Relaxed surfaces of Pd4Ag7Au (P1)

Miller indices refer to the conventional cell with roughly a = 4.9 Å, b = 5.7 Å, c = 7.5 Å, alpha = 100.9°, beta = 108.7°, gamma = 90.0°. A slab's termination, or an adsorbate's site, needn't be the most stable one. Unless it was free, the lattice is the bulk crystal's, which may come from another functional.

A (001) slab (14 Ag, 2 Au and 8 Pd atoms), relaxed in RPBE with the first 12 atoms held:
24
Lattice="5.0365 0 0 -0.0101 5.8448 0 0 0 26.3158" pbc="T T F"
Ag 4.241 1.448 5.94
Ag 1.703 2.929 5.936
Ag 1.705 5.822 5.925
Pd 4.216 4.375 6.056
Pd 0.89 1.447 8.314
Ag 3.396 2.907 8.347
Ag 0.886 4.387 8.355
Ag 3.405 5.838 8.357
Au 2.546 1.434 10.712
Ag 0.054 2.919 10.722
Pd 2.56 4.371 10.73
Pd 0.033 5.834 10.71
Ag 4.253 1.437 13.107
Pd 1.746 2.891 13.078
Ag 4.243 4.36 13.093
Ag 1.73 5.809 13.088
Ag 0.923 1.431 15.486
Ag 3.423 2.892 15.492
Ag 0.925 4.348 15.465
Pd 3.424 5.819 15.49
Pd 0.09 2.909 17.802
Pd 2.598 4.367 17.792
Ag 2.608 1.443 17.937
Au 0.065 5.79 17.854

A (001) slab with OH added as an adsorbate (28 Ag, 4 Au, 1 H, 1 O and 16 Pd atoms), relaxed in RPBE with the first 24 atoms held:
50
Lattice="5.0265 5.8448 0 -5.0466 5.8448 0 0 0 26.3158" pbc="T T F"
Ag -2.434 7.289 5.88
Ag 2.603 7.289 5.88
Pd 0.094 2.909 6.015
Pd -2.435 4.368 6.025
Pd 2.602 4.368 6.025
Au -4.967 5.794 5.963
Au 0.069 5.794 5.963
Pd 0.084 8.754 6.015
Ag 0.927 1.432 8.331
Ag -1.607 2.894 8.326
Ag 0.93 4.35 8.35
Pd -1.608 5.82 8.329
Pd 3.429 5.82 8.329
Ag 0.917 7.277 8.331
Ag -1.617 8.738 8.326
Ag 0.92 10.195 8.35
Ag -0.781 1.438 10.714
Pd 1.752 2.896 10.73
Ag -0.784 4.361 10.726
Ag -3.302 5.808 10.73
Ag 1.734 5.808 10.73
Ag -0.791 7.283 10.714
Pd 1.741 8.741 10.73
Ag -0.795 10.206 10.726
Ag 0.068 2.92 13.094
Pd -2.471 4.372 13.075
Pd 2.573 4.374 13.08
Pd -4.99 5.84 13.112
Pd 0.046 5.834 13.102
Au -2.495 7.282 13.095
Au 2.54 7.279 13.097
Ag 0.057 8.759 13.101
Ag -1.63 2.905 15.444
Ag -1.619 5.841 15.435
Pd 0.91 1.457 15.507
Ag 0.904 4.384 15.471
Ag 3.416 5.831 15.456
Pd 0.901 7.278 15.511
Ag -1.64 8.759 15.468
Ag 0.876 10.232 15.463
Pd -0.84 4.376 17.727
Ag -0.786 1.462 17.837
Ag -0.798 7.285 17.842
Pd -0.744 10.223 17.794
Ag 1.676 2.848 17.898
Ag -3.302 5.816 17.872
Ag 1.671 5.907 17.915
Ag 1.721 8.782 17.861
O 2.716 4.37 19.346
H 2.98 4.373 20.281

A (001) slab with OH added as an adsorbate (28 Ag, 4 Au, 1 H, 1 O and 16 Pd atoms), relaxed in RPBE with the first 24 atoms held:
50
Lattice="5.0265 5.8448 0 -5.0466 5.8448 0 0 0 26.3158" pbc="T T F"
Ag -2.434 7.289 5.88
Ag 2.603 7.289 5.88
Pd 0.094 2.909 6.015
Pd -2.435 4.368 6.025
Pd 2.602 4.368 6.025
Au -4.967 5.794 5.963
Au 0.069 5.794 5.963
Pd 0.084 8.754 6.015
Ag 0.927 1.432 8.331
Ag -1.607 2.894 8.326
Ag 0.93 4.35 8.35
Pd -1.608 5.82 8.329
Pd 3.429 5.82 8.329
Ag 0.917 7.277 8.331
Ag -1.617 8.738 8.326
Ag 0.92 10.195 8.35
Ag -0.781 1.438 10.714
Pd 1.752 2.896 10.73
Ag -0.784 4.361 10.726
Ag -3.302 5.808 10.73
Ag 1.734 5.808 10.73
Ag -0.791 7.283 10.714
Pd 1.741 8.741 10.73
Ag -0.795 10.206 10.726
Ag 0.068 2.917 13.093
Pd -2.468 4.371 13.077
Pd 2.575 4.375 13.082
Pd -4.985 5.842 13.109
Pd 0.044 5.832 13.097
Au -2.494 7.284 13.102
Au 2.543 7.278 13.096
Ag 0.056 8.765 13.1
Ag -1.631 2.907 15.45
Ag -1.617 5.843 15.44
Ag 3.437 5.834 15.45
Pd 0.914 1.467 15.525
Ag 0.904 4.375 15.455
Pd 0.9 7.292 15.475
Ag -1.634 8.761 15.484
Ag 0.878 10.242 15.47
Pd -0.821 4.373 17.733
Ag 1.718 5.849 17.829
Ag -0.762 7.252 17.841
Pd -0.788 10.249 17.834
Ag -0.777 1.469 17.86
Ag 1.701 2.904 17.945
Ag -3.306 5.818 17.873
Ag 1.721 8.768 17.862
O -1.819 9.483 19.576
H 2.909 4.375 20.124

A (001) slab with OH added as an adsorbate (28 Ag, 4 Au, 1 H, 1 O and 16 Pd atoms), relaxed in RPBE with the first 24 atoms held:
50
Lattice="5.0265 5.8448 0 -5.0466 5.8448 0 0 0 26.3158" pbc="T T F"
Ag -2.434 7.289 5.88
Ag 2.603 7.289 5.88
Pd 0.094 2.909 6.015
Pd -2.435 4.368 6.025
Pd 2.602 4.368 6.025
Au -4.967 5.794 5.963
Au 0.069 5.794 5.963
Pd 0.084 8.754 6.015
Ag 0.927 1.432 8.331
Ag -1.607 2.894 8.326
Ag 0.93 4.35 8.35
Pd -1.608 5.82 8.329
Pd 3.429 5.82 8.329
Ag 0.917 7.277 8.331
Ag -1.617 8.738 8.326
Ag 0.92 10.195 8.35
Ag -0.781 1.438 10.714
Pd 1.752 2.896 10.73
Ag -0.784 4.361 10.726
Ag -3.302 5.808 10.73
Ag 1.734 5.808 10.73
Ag -0.791 7.283 10.714
Pd 1.741 8.741 10.73
Ag -0.795 10.206 10.726
Ag 0.073 2.919 13.092
Pd -2.462 4.379 13.076
Pd 2.576 4.372 13.075
Pd -4.985 5.839 13.099
Pd 0.05 5.835 13.112
Au -2.49 7.282 13.101
Au 2.538 7.283 13.099
Ag 0.059 8.769 13.104
Ag -1.621 2.912 15.439
Ag 3.427 5.84 15.431
Pd 0.915 1.455 15.502
Ag 0.919 4.378 15.465
Ag -1.617 5.854 15.466
Pd 0.88 7.293 15.507
Ag -1.636 8.742 15.481
Ag 0.908 10.252 15.468
Pd -0.797 4.36 17.72
Pd -0.808 10.245 17.724
Ag -0.779 1.455 17.834
Ag 1.684 3.013 17.94
Ag 1.756 5.842 17.864
Ag -0.685 7.299 17.906
Ag 1.743 8.764 17.853
Ag -3.355 5.747 17.956
O -2.418 7.309 19.414
H -2.318 7.3 20.38

A (001) slab with OH added as an adsorbate (28 Ag, 4 Au, 1 H, 1 O and 16 Pd atoms), relaxed in RPBE with the first 24 atoms held:
50
Lattice="5.0265 5.8448 0 -5.0466 5.8448 0 0 0 26.3158" pbc="T T F"
Ag -2.434 7.289 5.88
Ag 2.603 7.289 5.88
Pd 0.094 2.909 6.015
Pd -2.435 4.368 6.025
Pd 2.602 4.368 6.025
Au -4.967 5.794 5.963
Au 0.069 5.794 5.963
Pd 0.084 8.754 6.015
Ag 0.927 1.432 8.331
Ag -1.607 2.894 8.326
Ag 0.93 4.35 8.35
Pd -1.608 5.82 8.329
Pd 3.429 5.82 8.329
Ag 0.917 7.277 8.331
Ag -1.617 8.738 8.326
Ag 0.92 10.195 8.35
Ag -0.781 1.438 10.714
Pd 1.752 2.896 10.73
Ag -0.784 4.361 10.726
Ag -3.302 5.808 10.73
Ag 1.734 5.808 10.73
Ag -0.791 7.283 10.714
Pd 1.741 8.741 10.73
Ag -0.795 10.206 10.726
Ag 0.069 2.914 13.087
Pd -2.462 4.378 13.081
Pd 2.576 4.369 13.07
Pd -4.988 5.834 13.101
Pd 0.046 5.842 13.11
Au -2.491 7.279 13.103
Au 2.536 7.278 13.102
Ag 0.064 8.77 13.103
Ag -1.625 2.903 15.441
Ag 0.91 4.383 15.434
Ag 3.419 5.832 15.435
Pd 0.908 1.438 15.495
Ag -1.616 5.845 15.481
Pd 0.873 7.294 15.522
Ag -1.621 8.736 15.465
Ag 0.912 10.256 15.484
Pd -0.766 4.307 17.717
Pd -0.813 10.232 17.728
Ag -0.784 1.432 17.844
Ag 1.727 2.936 17.838
Ag 1.743 5.808 17.867
Ag -0.729 7.301 17.943
Ag 1.728 8.757 17.852
Ag -3.357 5.791 18.005
O -1.996 6.562 19.666
H -2.399 7.27 20.197

A (001) slab with O2H added as an adsorbate (28 Ag, 4 Au, 1 H, 2 O and 16 Pd atoms), relaxed in RPBE with the first 24 atoms held:
51
Lattice="5.0265 5.8448 0 -5.0466 5.8448 0 0 0 26.3158" pbc="T T F"
Ag -2.434 7.289 5.88
Ag 2.603 7.289 5.88
Pd 0.094 2.909 6.015
Pd -2.435 4.368 6.025
Pd 2.602 4.368 6.025
Au -4.967 5.794 5.963
Au 0.069 5.794 5.963
Pd 0.084 8.754 6.015
Ag 0.927 1.432 8.331
Ag -1.607 2.894 8.326
Ag 0.93 4.35 8.35
Pd -1.608 5.82 8.329
Pd 3.429 5.82 8.329
Ag 0.917 7.277 8.331
Ag -1.617 8.738 8.326
Ag 0.92 10.195 8.35
Ag -0.781 1.438 10.714
Pd 1.752 2.896 10.73
Ag -0.784 4.361 10.726
Ag -3.302 5.808 10.73
Ag 1.734 5.808 10.73
Ag -0.791 7.283 10.714
Pd 1.741 8.741 10.73
Ag -0.795 10.206 10.726
Ag 0.065 2.921 13.092
Pd -2.473 4.374 13.074
Pd 2.572 4.373 13.08
Pd -4.991 5.839 13.111
Pd 0.045 5.832 13.102
Au -2.494 7.283 13.094
Au 2.538 7.277 13.099
Ag 0.056 8.758 13.1
Ag -1.637 2.91 15.443
Ag -1.625 5.84 15.435
Pd 0.909 1.453 15.485
Ag 0.902 4.389 15.468
Ag 3.417 5.834 15.458
Pd 0.898 7.279 15.509
Ag -1.633 8.762 15.471
Ag 0.866 10.23 15.467
Pd -0.839 4.381 17.729
Ag -0.778 1.494 17.824
Ag -0.793 7.27 17.842
Pd -0.814 10.228 17.829
Ag 1.698 2.886 17.868
Ag -3.318 5.825 17.872
Ag 1.7 5.863 17.916
Ag 1.695 8.784 17.861
O 3.223 4.931 19.642
O 2.468 3.808 20.277
H -1.857 9.205 20.762

A (001) slab with O2H added as an adsorbate (28 Ag, 4 Au, 1 H, 2 O and 16 Pd atoms), relaxed in RPBE with the first 24 atoms held:
51
Lattice="5.0265 5.8448 0 -5.0466 5.8448 0 0 0 26.3158" pbc="T T F"
Ag -2.434 7.289 5.88
Ag 2.603 7.289 5.88
Pd 0.094 2.909 6.015
Pd -2.435 4.368 6.025
Pd 2.602 4.368 6.025
Au -4.967 5.794 5.963
Au 0.069 5.794 5.963
Pd 0.084 8.754 6.015
Ag 0.927 1.432 8.331
Ag -1.607 2.894 8.326
Ag 0.93 4.35 8.35
Pd -1.608 5.82 8.329
Pd 3.429 5.82 8.329
Ag 0.917 7.277 8.331
Ag -1.617 8.738 8.326
Ag 0.92 10.195 8.35
Ag -0.781 1.438 10.714
Pd 1.752 2.896 10.73
Ag -0.784 4.361 10.726
Ag -3.302 5.808 10.73
Ag 1.734 5.808 10.73
Ag -0.791 7.283 10.714
Pd 1.741 8.741 10.73
Ag -0.795 10.206 10.726
Ag 0.068 2.912 13.103
Pd -2.461 4.374 13.078
Pd 2.565 4.373 13.071
Pd -4.987 5.834 13.102
Pd 0.049 5.843 13.111
Au -2.495 7.276 13.099
Au 2.544 7.284 13.097
Ag 0.06 8.764 13.094
Ag 3.415 5.841 15.43
Ag -1.644 8.749 15.438
Pd 0.917 1.423 15.519
Ag -1.629 2.914 15.48
Ag 0.887 4.386 15.456
Ag -1.618 5.826 15.46
Pd 0.906 7.307 15.512
Ag 0.891 10.226 15.467
Pd -0.878 10.219 17.718
Ag -0.793 1.436 17.84
Pd -0.726 4.384 17.782
Ag -0.808 7.305 17.828
Ag 1.722 2.917 17.864
Ag -3.358 5.846 17.93
Ag 1.724 5.831 17.872
Ag 1.662 8.739 17.915
O -3.022 4.343 19.732
O -1.557 4.237 20.022
H -1.418 5.059 20.532

A (12-2) slab (28 Ag, 4 Au and 16 Pd atoms), relaxed in RPBE with the first 24 atoms held:
48
Lattice="8.7271 0 0 2.9384 10.1154 0 0 0 21.5684" pbc="T T F"
Ag 5.81 0.013 5.937
Ag 1.451 2.529 5.922
Ag 2.925 5.069 5.915
Ag 7.285 7.574 5.914
Ag 10.238 7.582 5.936
Ag 5.842 10.107 5.93
Pd 4.376 2.549 6.03
Ag 7.293 2.539 5.956
Au 5.839 5.047 5.969
Pd 8.718 5.065 6.039
Pd 4.389 7.569 6.048
Pd 0.011 0.003 6.065
Ag 2.923 1.67 8.339
Ag 1.455 4.2 8.336
Ag 4.375 4.203 8.348
Pd 7.301 4.204 8.344
Pd 2.936 6.739 8.342
Ag 8.745 6.723 8.345
Au 4.39 9.242 8.33
Ag 10.212 9.278 8.348
Ag 5.841 1.677 8.351
Pd 8.735 1.661 8.35
Ag 5.85 6.735 8.359
Pd 7.29 9.264 8.35
Ag 1.462 0.81 10.705
Ag 4.377 0.812 10.731
Au 8.726 3.327 10.696
Pd 2.928 3.356 10.731
Ag 5.836 3.356 10.739
Ag 4.392 5.876 10.735
Pd 7.305 5.852 10.718
Ag 10.216 5.857 10.73
Ag 2.945 8.401 10.744
Pd 5.85 8.399 10.713
Ag 8.742 8.406 10.704
Pd 7.28 0.821 10.774
Pd 1.472 2.487 12.982
Pd 5.85 5.038 13.039
Pd 10.199 7.547 13.032
Pd 5.855 10.053 13.009
Ag 4.341 2.494 13.138
Ag 8.741 5.03 13.143
Au 7.285 7.539 13.059
Ag 7.289 2.498 13.152
Ag 2.933 5.014 13.163
Ag 4.402 7.555 13.162
Ag 2.962 10.087 13.15
Ag 8.76 10.051 13.162

A (12-2) slab with OH added as an adsorbate (28 Ag, 4 Au, 1 H, 1 O and 16 Pd atoms), relaxed in RPBE with the first 24 atoms held:
50
Lattice="8.7271 0 0 2.9384 10.1154 0 0 0 21.5684" pbc="T T F"
Ag 5.81 0.013 5.937
Ag 1.451 2.529 5.922
Ag 2.925 5.069 5.915
Ag 7.285 7.574 5.914
Ag 10.238 7.582 5.936
Ag 5.842 10.107 5.93
Pd 4.376 2.549 6.03
Ag 7.293 2.539 5.956
Au 5.839 5.047 5.969
Pd 8.718 5.065 6.039
Pd 4.389 7.569 6.048
Pd 0.011 0.003 6.065
Ag 2.923 1.67 8.339
Ag 1.455 4.2 8.336
Ag 4.375 4.203 8.348
Pd 7.301 4.204 8.344
Pd 2.936 6.739 8.342
Ag 8.745 6.723 8.345
Au 4.39 9.242 8.33
Ag 10.212 9.278 8.348
Ag 5.841 1.677 8.351
Pd 8.735 1.661 8.35
Ag 5.85 6.735 8.359
Pd 7.29 9.264 8.35
Ag 1.463 0.819 10.703
Ag 4.368 0.824 10.73
Au 8.742 3.328 10.713
Pd 2.922 3.364 10.718
Ag 5.839 3.37 10.719
Ag 4.39 5.886 10.722
Pd 7.304 5.863 10.703
Ag 10.21 5.86 10.713
Ag 2.944 8.401 10.728
Pd 5.852 8.423 10.728
Ag 8.74 8.418 10.691
Pd 7.269 0.836 10.75
Pd 1.402 2.487 13.02
Pd 5.845 5.066 13.024
Au 7.279 7.538 13.041
Pd 10.178 7.549 13.02
Ag 7.262 2.511 13.138
Ag 4.392 2.557 13.103
Ag 2.914 5.032 13.142
Ag 8.726 5.039 13.131
Pd 5.821 10.009 13.051
Ag 8.741 10.05 13.133
Ag 11.628 10.065 13.108
Ag 4.372 7.54 13.163
O 2.528 1.416 14.596
H 1.962 1.07 15.306

A (12-2) slab with OH added as an adsorbate (28 Ag, 4 Au, 1 H, 1 O and 16 Pd atoms), relaxed in RPBE with the first 24 atoms held:
50
Lattice="8.7271 0 0 2.9384 10.1154 0 0 0 21.5684" pbc="T T F"
Ag 5.81 0.013 5.937
Ag 1.451 2.529 5.922
Ag 2.925 5.069 5.915
Ag 7.285 7.574 5.914
Ag 10.238 7.582 5.936
Ag 5.842 10.107 5.93
Pd 4.376 2.549 6.03
Ag 7.293 2.539 5.956
Au 5.839 5.047 5.969
Pd 8.718 5.065 6.039
Pd 4.389 7.569 6.048
Pd 0.011 0.003 6.065
Ag 2.923 1.67 8.339
Ag 1.455 4.2 8.336
Ag 4.375 4.203 8.348
Pd 7.301 4.204 8.344
Pd 2.936 6.739 8.342
Ag 8.745 6.723 8.345
Au 4.39 9.242 8.33
Ag 10.212 9.278 8.348
Ag 5.841 1.677 8.351
Pd 8.735 1.661 8.35
Ag 5.85 6.735 8.359
Pd 7.29 9.264 8.35
Ag 1.461 0.824 10.713
Ag 4.367 0.818 10.722
Au 8.746 3.334 10.715
Pd 2.911 3.368 10.717
Ag 5.845 3.377 10.705
Ag 4.388 5.89 10.722
Pd 7.304 5.868 10.706
Ag 10.211 5.866 10.715
Ag 2.946 8.409 10.731
Pd 5.855 8.432 10.729
Ag 8.742 8.421 10.693
Pd 7.272 0.841 10.753
Pd 1.427 2.505 13.044
Pd 5.84 5.063 13.02
Au 7.277 7.545 13.042
Pd 10.175 7.552 13.022
Ag 4.375 2.549 13.06
Ag 7.26 2.52 13.132
Ag 8.726 5.045 13.132
Pd 5.834 10.037 13.072
Ag 8.734 10.06 13.14
Ag 11.613 10.065 13.117
Ag 2.917 5.037 13.152
Ag 4.377 7.55 13.157
O 2.121 1.202 14.678
H 2.819 1.624 15.205

A (12-2) slab with OH added as an adsorbate (28 Ag, 4 Au, 1 H, 1 O and 16 Pd atoms), relaxed in RPBE with the first 24 atoms held:
50
Lattice="8.7271 0 0 2.9384 10.1154 0 0 0 21.5684" pbc="T T F"
Ag 4.354 2.5 5.938
Ag 7.299 2.498 5.936
Ag 2.944 5.021 5.916
Ag 8.753 5.037 5.924
Ag 4.413 7.561 5.914
Ag 2.97 10.091 5.929
Ag 8.777 10.06 5.922
Pd 5.86 5.04 6.028
Au 7.298 7.545 5.995
Pd 10.215 7.552 6.037
Pd 5.874 10.058 6.044
Pd 1.486 2.497 6.065
Ag 1.482 0.822 8.33
Ag 4.378 0.81 8.344
Pd 7.296 0.826 8.347
Pd 2.922 3.351 8.338
Ag 5.844 3.365 8.341
Ag 4.411 5.879 8.337
Pd 7.305 5.863 8.338
Ag 10.221 5.873 8.35
Ag 2.945 8.406 8.341
Pd 5.872 8.407 8.344
Au 8.75 3.329 8.359
Ag 8.752 8.402 8.353
Ag 2.93 1.657 10.731
Ag 5.865 1.658 10.735
Pd 8.751 1.655 10.717
Ag 1.475 4.194 10.729
Ag 4.374 4.204 10.704
Pd 7.309 4.171 10.717
Pd 2.935 6.728 10.716
Ag 5.877 6.732 10.673
Ag 8.755 6.726 10.716
Au 4.411 9.237 10.714
Ag 10.211 9.271 10.726
Pd 7.31 9.257 10.771
Pd 4.367 2.557 13.019
Pd 8.745 5.073 13.016
Pd 4.429 7.517 12.983
Pd 3.052 10.023 13.014
Ag 1.481 2.525 13.121
Ag 7.311 2.613 13.141
Au 5.847 5.041 13.078
Ag 10.263 7.54 13.117
Ag 5.858 10.081 13.136
Ag 2.94 5.052 13.164
Ag 7.291 7.532 13.159
Ag 8.684 10.06 13.169
O 7.475 0.714 14.54
H 7.688 0.612 15.481

A (12-2) slab with O2H added as an adsorbate (28 Ag, 4 Au, 1 H, 2 O and 16 Pd atoms), relaxed in RPBE with the first 24 atoms held:
51
Lattice="8.7271 0 0 2.9384 10.1154 0 0 0 21.5684" pbc="T T F"
Ag 5.81 0.013 5.937
Ag 1.451 2.529 5.922
Ag 2.925 5.069 5.915
Ag 7.285 7.574 5.914
Ag 10.238 7.582 5.936
Ag 5.842 10.107 5.93
Pd 4.376 2.549 6.03
Ag 7.293 2.539 5.956
Au 5.839 5.047 5.969
Pd 8.718 5.065 6.039
Pd 4.389 7.569 6.048
Pd 0.011 0.003 6.065
Ag 2.923 1.67 8.339
Ag 1.455 4.2 8.336
Ag 4.375 4.203 8.348
Pd 7.301 4.204 8.344
Pd 2.936 6.739 8.342
Ag 8.745 6.723 8.345
Au 4.39 9.242 8.33
Ag 10.212 9.278 8.348
Ag 5.841 1.677 8.351
Pd 8.735 1.661 8.35
Ag 5.85 6.735 8.359
Pd 7.29 9.264 8.35
Ag 1.46 0.82 10.702
Ag 4.367 0.825 10.737
Au 8.747 3.33 10.711
Pd 2.921 3.366 10.724
Ag 5.84 3.371 10.721
Ag 4.394 5.887 10.722
Pd 7.306 5.863 10.706
Ag 10.212 5.864 10.712
Ag 2.946 8.402 10.73
Pd 5.857 8.43 10.732
Ag 8.742 8.419 10.692
Pd 7.271 0.838 10.753
Pd 1.436 2.482 13.028
Pd 5.853 5.071 13.028
Au 7.284 7.542 13.043
Pd 10.179 7.546 13.028
Ag 7.276 2.514 13.131
Ag 4.39 2.563 13.106
Ag 2.922 5.042 13.137
Ag 8.736 5.037 13.13
Pd 5.815 10.022 13.056
Ag 8.739 10.051 13.136
Ag 11.615 10.058 13.112
Ag 4.379 7.546 13.164
O 2.185 1.233 14.668
O 3.338 1.803 15.467
H 2.848 2.45 16.012

A (12-2) slab with O2H added as an adsorbate (28 Ag, 4 Au, 1 H, 2 O and 16 Pd atoms), relaxed in RPBE with the first 24 atoms held:
51
Lattice="8.7271 0 0 2.9384 10.1154 0 0 0 21.5684" pbc="T T F"
Ag 4.354 2.5 5.938
Ag 7.299 2.498 5.936
Ag 2.944 5.021 5.916
Ag 8.753 5.037 5.924
Ag 4.413 7.561 5.914
Ag 2.97 10.091 5.929
Ag 8.777 10.06 5.922
Pd 5.86 5.04 6.028
Au 7.298 7.545 5.995
Pd 10.215 7.552 6.037
Pd 5.874 10.058 6.044
Pd 1.486 2.497 6.065
Ag 1.482 0.822 8.33
Ag 4.378 0.81 8.344
Pd 7.296 0.826 8.347
Pd 2.922 3.351 8.338
Ag 5.844 3.365 8.341
Ag 4.411 5.879 8.337
Pd 7.305 5.863 8.338
Ag 10.221 5.873 8.35
Ag 2.945 8.406 8.341
Pd 5.872 8.407 8.344
Au 8.75 3.329 8.359
Ag 8.752 8.402 8.353
Pd 8.738 1.648 10.747
Ag 2.92 1.672 10.73
Ag 5.854 1.666 10.707
Ag 1.472 4.197 10.73
Ag 4.373 4.209 10.697
Pd 7.309 4.185 10.695
Pd 2.946 6.734 10.73
Ag 5.86 6.743 10.701
Ag 8.754 6.722 10.718
Au 4.417 9.238 10.692
Pd 7.312 9.255 10.747
Ag 10.222 9.265 10.724
Pd 0.066 0.032 13.017
Pd 4.4 2.561 13.028
Pd 8.714 5.037 13.016
Ag 2.974 0.023 13.106
Ag 5.841 0.024 13.12
Ag 7.301 2.542 13.107
Au 5.847 5.048 13.066
Ag 2.937 5.052 13.14
Ag 10.188 7.526 13.114
Pd 4.415 7.582 13.072
Ag 7.293 7.56 13.145
Ag 1.475 2.546 13.152
O 3.605 8.92 14.704
O 2.433 8.36 15.477
H 2.906 7.712 16.036

A (12-2) slab with O2H added as an adsorbate (28 Ag, 4 Au, 1 H, 2 O and 16 Pd atoms), relaxed in RPBE with the first 24 atoms held:
51
Lattice="8.7271 0 0 2.9384 10.1154 0 0 0 21.5684" pbc="T T F"
Ag 4.354 2.5 5.938
Ag 7.299 2.498 5.936
Ag 2.944 5.021 5.916
Ag 8.753 5.037 5.924
Ag 4.413 7.561 5.914
Ag 2.97 10.091 5.929
Ag 8.777 10.06 5.922
Pd 5.86 5.04 6.028
Au 7.298 7.545 5.995
Pd 10.215 7.552 6.037
Pd 5.874 10.058 6.044
Pd 1.486 2.497 6.065
Ag 1.482 0.822 8.33
Ag 4.378 0.81 8.344
Pd 7.296 0.826 8.347
Pd 2.922 3.351 8.338
Ag 5.844 3.365 8.341
Ag 4.411 5.879 8.337
Pd 7.305 5.863 8.338
Ag 10.221 5.873 8.35
Ag 2.945 8.406 8.341
Pd 5.872 8.407 8.344
Au 8.75 3.329 8.359
Ag 8.752 8.402 8.353
Ag 2.921 1.668 10.727
Ag 5.855 1.665 10.704
Ag 1.47 4.19 10.732
Ag 4.373 4.209 10.702
Pd 7.313 4.175 10.695
Pd 2.938 6.73 10.732
Ag 5.864 6.736 10.688
Ag 8.76 6.722 10.728
Au 4.403 9.238 10.696
Pd 7.297 9.25 10.741
Ag 10.212 9.259 10.722
Pd 8.749 1.627 10.759
Pd 4.384 2.556 13.025
Pd 8.722 5.043 13.018
Pd 4.44 7.555 13.025
Ag 2.928 0.003 13.099
Ag 5.795 0.027 13.106
Ag 7.295 2.537 13.105
Au 5.853 5.032 13.072
Ag 2.929 5.052 13.143
Ag 7.297 7.555 13.143
Pd 2.953 10.099 13.054
Ag 1.462 2.524 13.152
Ag 10.206 7.553 13.153
O 11.313 9.176 14.918
O 3.693 8.264 15.323
H 4.31 8.898 15.739

A (100) slab (14 Ag, 2 Au and 8 Pd atoms), relaxed in RPBE with the first 12 atoms held:
24
Lattice="5.8448 0 0 -1.47 7.5513 0 0 0 21.5701" pbc="T T F"
Ag 1.432 0.854 5.938
Ag 2.915 3.371 5.94
Pd 4.364 0.829 6.039
Ag -0.025 3.386 5.963
Au 1.451 5.906 5.968
Pd 4.368 5.897 6.051
Ag 2.901 0.046 8.347
Ag 5.824 0.033 8.345
Pd -0.019 5.067 8.342
Pd 1.435 2.562 8.359
Ag 4.371 2.566 8.357
Ag 2.91 5.075 8.36
Ag -0.039 1.719 10.725
Ag 2.898 1.726 10.734
Au 1.426 4.25 10.691
Pd 4.349 4.261 10.733
Ag -0.048 6.746 10.724
Pd 2.883 6.746 10.775
Pd 1.422 0.921 13.038
Pd -0.023 3.424 12.988
Ag 2.889 3.414 13.132
Ag 4.36 5.933 13.136
Ag 1.408 5.952 13.142
Ag 4.368 0.916 13.155

A (100) slab with OH added as an adsorbate (28 Ag, 4 Au, 1 H, 1 O and 16 Pd atoms), relaxed in RPBE with the first 24 atoms held:
50
Lattice="4.3748 7.5513 0 -7.3148 7.5513 0 0 0 21.5701" pbc="T T F"
Ag -2.93 3.371 5.94
Ag -5.883 8.405 5.938
Ag -0.038 8.405 5.938
Ag -4.4 10.922 5.94
Ag -0.025 3.386 5.963
Au -4.394 5.906 5.968
Au 1.451 5.906 5.968
Pd -2.95 8.38 6.039
Pd 2.894 8.38 6.039
Ag -1.495 10.937 5.963
Pd -1.476 5.897 6.051
Pd -2.946 13.449 6.051
Ag -0.021 0.033 8.345
Pd -0.019 5.067 8.342
Ag -4.414 7.597 8.347
Ag -1.491 7.585 8.345
Ag 1.431 7.597 8.347
Pd -1.489 12.619 8.342
Ag -1.474 2.566 8.357
Pd 1.435 2.562 8.359
Ag -2.934 5.075 8.36
Ag 2.91 5.075 8.36
Ag -2.943 10.117 8.357
Pd -0.035 10.114 8.359
Ag -0.026 1.708 10.73
Au 1.427 4.242 10.689
Ag -5.883 6.749 10.742
Ag -0.045 6.742 10.717
Ag -4.416 9.261 10.734
Ag -1.508 9.266 10.718
Ag 1.434 9.278 10.722
Pd -2.958 11.807 10.718
Au -0.031 11.8 10.685
Pd -1.465 4.252 10.755
Pd -2.959 6.735 10.778
Pd 2.891 6.729 10.763
Pd -0.066 3.406 13.027
Pd -0.046 8.463 13.029
Pd -1.467 10.962 12.982
Ag -2.969 3.406 13.131
Ag -4.43 5.943 13.143
Ag -1.48 5.92 13.137
Ag 1.406 5.939 13.115
Pd -5.892 8.43 13.104
Ag -2.923 8.448 13.147
Ag 2.854 8.427 13.111
Ag -4.348 10.981 13.091
Ag -2.944 13.465 13.128
O 0.996 2.41 14.661
H 0.354 2.075 15.309

A (100) slab with OH added as an adsorbate (28 Ag, 4 Au, 1 H, 1 O and 16 Pd atoms), relaxed in RPBE with the first 24 atoms held:
50
Lattice="4.3748 7.5513 0 -7.3148 7.5513 0 0 0 21.5701" pbc="T T F"
Ag -2.93 3.371 5.94
Ag -5.883 8.405 5.938
Ag -0.038 8.405 5.938
Ag -4.4 10.922 5.94
Ag -0.025 3.386 5.963
Au -4.394 5.906 5.968
Au 1.451 5.906 5.968
Pd -2.95 8.38 6.039
Pd 2.894 8.38 6.039
Ag -1.495 10.937 5.963
Pd -1.476 5.897 6.051
Pd -2.946 13.449 6.051
Ag -0.021 0.033 8.345
Pd -0.019 5.067 8.342
Ag -4.414 7.597 8.347
Ag -1.491 7.585 8.345
Ag 1.431 7.597 8.347
Pd -1.489 12.619 8.342
Ag -1.474 2.566 8.357
Pd 1.435 2.562 8.359
Ag -2.934 5.075 8.36
Ag 2.91 5.075 8.36
Ag -2.943 10.117 8.357
Pd -0.035 10.114 8.359
Ag -0.03 1.709 10.736
Au 1.418 4.243 10.687
Ag -0.046 6.745 10.719
Ag -5.883 6.752 10.743
Ag -4.422 9.254 10.731
Ag -1.512 9.267 10.718
Ag 1.433 9.279 10.725
Pd -2.956 11.811 10.707
Au -0.034 11.8 10.685
Pd -1.465 4.256 10.753
Pd -2.961 6.737 10.782
Pd 2.889 6.733 10.766
Pd -0.045 3.413 13.039
Pd -0.056 8.465 13.03
Pd -1.48 10.965 12.979
Ag -2.972 3.409 13.125
Ag -4.433 5.946 13.144
Ag -1.482 5.921 13.138
Ag 1.404 5.935 13.123
Pd -5.875 8.446 13.117
Ag 2.839 8.421 13.117
Ag -4.368 10.975 13.06
Ag -2.947 13.464 13.124
Ag -2.929 8.452 13.156
O 0.583 2.162 14.719
H 1.279 2.59 15.246
